Relaxed structures: Li2GaPTe

The outermost plane of Li on both faces of a (110) film of Li2GaPTe was replaced by Na, Cu or Ag. The film has 20 atoms in its cell. They relaxed, at the in-plane lattice that an earlier step gave it.

A (110) film of Li2GaPTe, about 10 Å thick (on the ordered crystal's own axes), relaxed in PBE (Quantum ESPRESSO):
20
Lattice="7.8026 0 0 0 5.1227 0 0 0 20.6841" pbc="T T F"
Te 0 2.561 6.41
Li 1.433 0 6.512
P 3.901 0 6.5
Li 6.37 0 6.512
Ga 3.901 2.561 6.805
Ga 3.901 0 8.895
Li 1.428 2.561 8.888
Li 6.375 2.561 8.888
Te 0 0 9.248
P 3.901 2.561 9.248
P 3.901 0 11.436
Te 0 2.561 11.436
Li 1.428 0 11.796
Li 6.375 0 11.796
Ga 3.901 2.561 11.789
Ga 3.901 0 13.879
Li 1.433 2.561 14.172
P 3.901 2.561 14.184
Li 6.37 2.561 14.172
Te 0 0 14.274

A (110) film of Li2GaPTe, about 10 Å thick (on the ordered crystal's own axes), with Na for the outermost Li, relaxed in PBE (Quantum ESPRESSO):
20
Lattice="7.8026 0 0 0 5.1227 0 0 0 20.8772" pbc="T T F"
Na 1.491 0 5.628
Na 6.311 0 5.628
Te 0 2.561 6.286
P 3.901 0 6.652
Ga 3.901 2.561 6.862
Li 1.486 2.561 8.706
Li 6.317 2.561 8.706
Ga 3.901 0 9.046
P 3.901 2.561 9.298
Te 0 0 9.731
Te 0 2.561 11.146
P 3.901 0 11.58
Ga 3.901 2.561 11.831
Li 1.486 0 12.171
Li 6.317 0 12.171
Ga 3.901 0 14.015
P 3.901 2.561 14.225
Te 0 0 14.591
Na 1.491 2.561 15.249
Na 6.311 2.561 15.249

A (110) film of Li2GaPTe, about 10 Å thick (on the ordered crystal's own axes), with Cu for the outermost Li, relaxed in PBE (Quantum ESPRESSO):
20
Lattice="7.8026 0 0 0 5.1227 0 0 0 20.8772" pbc="T T F"
P 3.901 0 6.443
Te 0 2.561 6.487
Ga 3.901 2.561 6.837
Cu 1.684 0 7.066
Cu 6.119 0 7.066
Li 1.452 2.561 8.889
Li 6.35 2.561 8.889
Ga 3.901 0 8.977
Te 0 0 9.093
P 3.901 2.561 9.304
P 3.901 0 11.573
Te 0 2.561 11.784
Ga 3.901 2.561 11.9
Li 1.452 0 11.988
Li 6.35 0 11.988
Cu 1.684 2.561 13.811
Cu 6.119 2.561 13.811
Ga 3.901 0 14.04
Te 0 0 14.39
P 3.901 2.561 14.434

A (110) film of Li2GaPTe, about 10 Å thick (on the ordered crystal's own axes), with Ag for the outermost Li, relaxed in PBE (Quantum ESPRESSO):
20
Lattice="7.8026 0 0 0 5.1227 0 0 0 20.8772" pbc="T T F"
Ag 1.434 0 6.542
P 3.901 0 6.505
Ag 6.369 0 6.542
Te 0 2.561 6.504
Ga 3.901 2.561 6.845
Ga 3.901 0 8.987
Li 1.445 2.561 8.962
Li 6.357 2.561 8.962
Te 0 0 9.288
P 3.901 2.561 9.3
P 3.901 0 11.577
Te 0 2.561 11.589
Li 1.445 0 11.915
Li 6.357 0 11.915
Ga 3.901 2.561 11.89
Ga 3.901 0 14.032
Ag 1.434 2.561 14.335
Ag 6.369 2.561 14.335
Te 0 0 14.373
P 3.901 2.561 14.372
